Relaxed structures from a DFT study of the aqueous cleavage of the Si-O bond of Si(OH)-O at a corner of the cube Si8O12, whose other corners bear H (a cluster model of SiO2) by OH⁻; 3 further explicit waters

They can include metastable forms and fragments. Learned potentials proposed many of the starting structures.

The reactants' complex (15 H, 17 O and 8 Si atoms, charge -1, singlet), relaxed in B3LYP-D4 in a continuum of water:
40
pbc="F F F"
O 1.361 2.707 0.338
Si 0.983 1.184 0.406
O -0.297 0.902 1.409
Si -1.385 -0.059 2.118
O -2.311 -0.772 0.973
Si -2.38 -1.719 -0.352
O -1.766 -3.188 0.008
Si -0.542 -4.125 0.534
O -0.106 -3.649 2.032
Si 0.435 -2.458 3.008
O -0.628 -1.224 2.979
O 1.884 -1.942 2.47
Si 2.775 -1.256 1.283
O 2.679 -2.199 -0.049
Si 1.798 -2.953 -1.192
O 0.732 -3.958 -0.47
O 0.98 -1.849 -2.067
Si -0.023 -0.556 -2.062
O -1.496 -1.045 -1.545
O 0.558 0.575 -1.066
O 2.209 0.225 0.954
O -0.763 4.201 0.831
O -0.98 3.168 -3.13
O 1.576 3.669 -2.116
O -2.471 2.765 -0.775
H 1.755 4.616 -2.029
H -2.246 0.712 3.014
H -3.768 -1.86 -0.786
H -0.965 -5.523 0.565
H 0.567 -2.967 4.371
H 4.169 -1.179 1.717
H 2.677 -3.725 -2.067
H -0.142 -0.043 -3.424
H 0.081 3.68 0.659
H -1.518 2.999 -2.325
H -0.077 3.356 -2.786
H -0.617 5.066 0.419
H 1.519 3.323 -1.174
H -1.885 3.265 -0.151
H -2.374 1.836 -0.523

The products' complex (15 H, 17 O and 8 Si atoms, charge -1, singlet), relaxed in B3LYP-D4 in a continuum of water:
40
pbc="F F F"
O -1.77 1.803 -0.724
Si -1.253 0.499 -1.532
O 0.275 0.17 -1.06
Si 1.734 -0.528 -1.07
O 1.553 -2.145 -1.239
Si 0.676 -3.448 -0.796
O 0.928 -3.747 0.788
Si 1.003 -3.165 2.311
O 2.035 -1.906 2.353
Si 2.349 -0.343 1.981
O 2.461 -0.212 0.354
O 1.172 0.607 2.553
Si -0.405 1.118 2.531
O -1.319 -0.213 2.168
Si -1.779 -1.748 2.377
O -0.482 -2.668 2.765
O -2.415 -2.298 0.976
Si -2.265 -2.329 -0.648
O -0.905 -3.144 -1.042
O -2.177 -0.814 -1.225
O -0.658 2.282 1.485
O 0.14 2.789 -4.033
O -1.343 0.727 -3.139
O -0.389 4.095 -1.713
O 1.388 3.501 0.325
H -1.041 3.421 -1.427
H 2.575 -0.026 -2.157
H 1.085 -4.607 -1.586
H 1.468 -4.217 3.212
H 3.632 0.035 2.572
H -0.709 1.494 3.928
H -2.782 -1.885 3.435
H -3.423 -3.012 -1.222
H 0.013 3.374 -3.24
H -0.822 1.478 -3.532
H -1.341 1.984 0.21
H -0.247 3.278 -4.776
H 0.344 3.967 -1.063
H 0.657 3.008 0.806
H 2.039 2.824 0.09

An intermediate (15 H, 17 O and 8 Si atoms, charge -1, singlet), relaxed in B3LYP-D4 in a continuum of water:
40
pbc="F F F"
O 2.398 2.622 0.763
Si 1.149 1.537 0.448
O 0.097 1.134 1.695
Si -1.229 0.364 2.166
O -2.129 -0.064 0.855
Si -2.286 -1.12 -0.384
O -1.949 -2.627 0.144
Si -0.841 -3.752 0.553
O -0.278 -3.42 2.048
Si 0.22 -2.239 3.066
O -0.839 -1.001 2.982
O 1.698 -1.729 2.628
Si 2.666 -1.217 1.396
O 2.575 -2.371 0.22
Si 1.703 -2.887 -1.052
O 0.392 -3.704 -0.511
O 1.206 -1.616 -1.941
Si 0.264 -0.276 -2.016
O -1.252 -0.716 -1.571
O 0.809 0.884 -1.055
O 2.239 0.204 0.836
O 0.149 2.942 -0.034
O -2.032 2.611 -3.221
O 0.499 3.714 -2.605
O -2.494 2.67 -0.453
H 3.19 2.165 1.082
H -2.058 1.2 3.036
H -3.659 -1.073 -0.884
H -1.454 -5.078 0.54
H 0.254 -2.768 4.429
H 4.044 -1.223 1.902
H 2.51 -3.78 -1.882
H 0.237 0.173 -3.408
H 0.241 3.688 0.575
H -2.318 2.555 -2.282
H -1.126 2.983 -3.145
H 1.233 3.188 -2.957
H 0.422 3.435 -1.653
H -2.733 1.83 -0.032
H -1.517 2.762 -0.279
